Relaxed structures: InAs0.6875Sb0.3125/GaAs0.0625Sb0.9375 on GaAs0.0625Sb0.9375(001)

Each layer is strained to the substrate's lattice, and an alloy is one quasirandom cell.

Bulk InAs0.6875Sb0.3125, strained in its (001) plane (11 As, 16 In and 5 Sb atoms), relaxed in r2SCAN+rVV10:
32
Lattice="8.5984 0 0 0 8.5984 0 0 0 12.7622" pbc="T T T"
In 0.104 0.088 0.804
In 0.003 4.217 0.882
In 4.185 8.593 0.907
In 4.305 4.295 0.979
As 2.116 0.011 2.48
Sb 6.471 0.009 2.461
As 2.129 4.285 2.474
As 6.476 4.283 2.482
In 2.147 2.14 4.013
In 2.133 6.456 3.997
In 6.449 2.227 4.116
In 6.461 6.364 4.098
As 0.032 2.143 5.583
As 4.264 2.143 5.579
As 0.032 6.456 5.586
As 4.265 6.455 5.583
In 0.004 0.002 7.135
In 0.094 4.299 7.07
In 4.201 4.286 7.089
In 4.295 0.016 7.151
As 2.137 0.023 8.692
As 6.462 0.034 8.689
As 2.135 4.272 8.689
Sb 6.459 4.28 8.703
In 2.148 6.435 10.167
In 2.074 2.16 10.268
In 6.446 6.552 10.281
In 6.543 2.061 10.381
As 0.046 2.163 11.964
Sb 4.271 2.157 11.971
Sb 0.037 6.44 11.957
Sb 4.259 6.434 11.964

A superlattice of the two layers (20 As, 24 Ga, 24 In and 28 Sb atoms), relaxed in r2SCAN:
96
Lattice="8.5984 0 0 0 8.5984 0 0 0 37.3865" pbc="T T T"
In 0.088 0.005 0.804
In 4.203 8.594 0.815
In 0.025 4.297 0.878
In 4.28 4.301 0.886
As 6.451 4.302 2.421
As 2.145 8.594 2.425
Sb 6.447 8.593 2.434
As 2.151 4.304 2.452
In 2.149 2.135 3.968
In 2.156 6.464 3.987
In 6.446 2.235 4.066
In 6.441 6.36 4.083
As 0.03 2.145 5.544
As 4.266 2.145 5.549
As 0.031 6.457 5.557
As 4.267 6.456 5.592
In 0.004 0.005 7.115
In 4.296 0.026 7.145
In 0.09 4.297 7.052
In 4.203 4.279 7.083
As 2.134 0.024 8.688
As 6.466 0.04 8.684
As 2.13 4.269 8.68
Sb 6.461 4.28 8.704
In 2.148 6.431 10.169
In 2.076 2.162 10.274
In 6.445 6.56 10.284
In 6.545 2.061 10.39
As 0.048 2.162 11.975
Sb 4.273 2.155 11.988
Sb 0.036 6.44 11.968
Sb 4.258 6.433 11.978
In 0.115 0.09 13.586
In 8.591 4.216 13.665
In 4.17 8.592 13.697
In 4.318 4.294 13.769
Sb 6.472 0.011 15.234
As 2.127 4.281 15.243
As 2.109 0.016 15.292
As 6.481 4.276 15.3
In 2.146 2.164 16.82
In 2.123 6.432 16.787
In 6.451 2.198 16.93
In 6.473 6.388 16.896
As 0.039 2.151 18.423
As 4.259 2.152 18.412
As 0.039 6.444 18.418
As 4.26 6.446 18.369
Ga 0.028 4.298 19.718
Ga 4.27 4.308 19.696
Ga 4.205 8.59 19.743
Ga 0.094 8.597 19.764
Sb 6.443 4.302 21.204
As 2.154 8.594 21.202
Sb 6.444 8.594 21.201
Sb 2.155 4.302 21.25
Ga 2.154 2.045 22.663
Ga 6.444 2.145 22.729
Ga 6.446 6.452 22.735
Ga 2.152 6.553 22.669
Sb 0.013 2.13 24.235
Sb 4.286 2.13 24.244
Sb 0.013 6.468 24.241
Sb 4.285 6.468 24.246
Ga 4.301 0 25.797
Ga 8.596 0.001 25.792
Ga 0.012 4.298 25.77
Ga 4.287 4.298 25.774
Sb 2.148 0.001 27.324
Sb 6.45 0 27.324
Sb 2.148 4.298 27.323
Sb 6.45 4.298 27.329
Ga 2.149 2.149 28.858
Ga 6.449 2.129 28.88
Ga 2.149 6.449 28.856
Ga 6.45 6.469 28.879
Sb 0.014 2.129 30.411
Sb 4.285 2.13 30.41
Sb 0.015 6.468 30.411
Sb 4.285 6.469 30.406
Ga 4.305 4.301 31.903
Ga 8.593 4.298 31.907
Ga 0.096 0 32.002
Ga 4.204 8.597 31.999
Sb 2.151 4.3 33.407
As 2.151 8.597 33.448
Sb 6.447 4.301 33.452
Sb 6.448 8.597 33.457
Ga 2.16 2.074 34.872
Ga 2.151 6.523 34.879
Ga 6.438 2.146 34.991
Ga 6.448 6.453 34.998
Sb 0.036 2.16 36.452
Sb 4.261 2.157 36.472
Sb 0.037 6.44 36.464
Sb 4.262 6.438 36.465
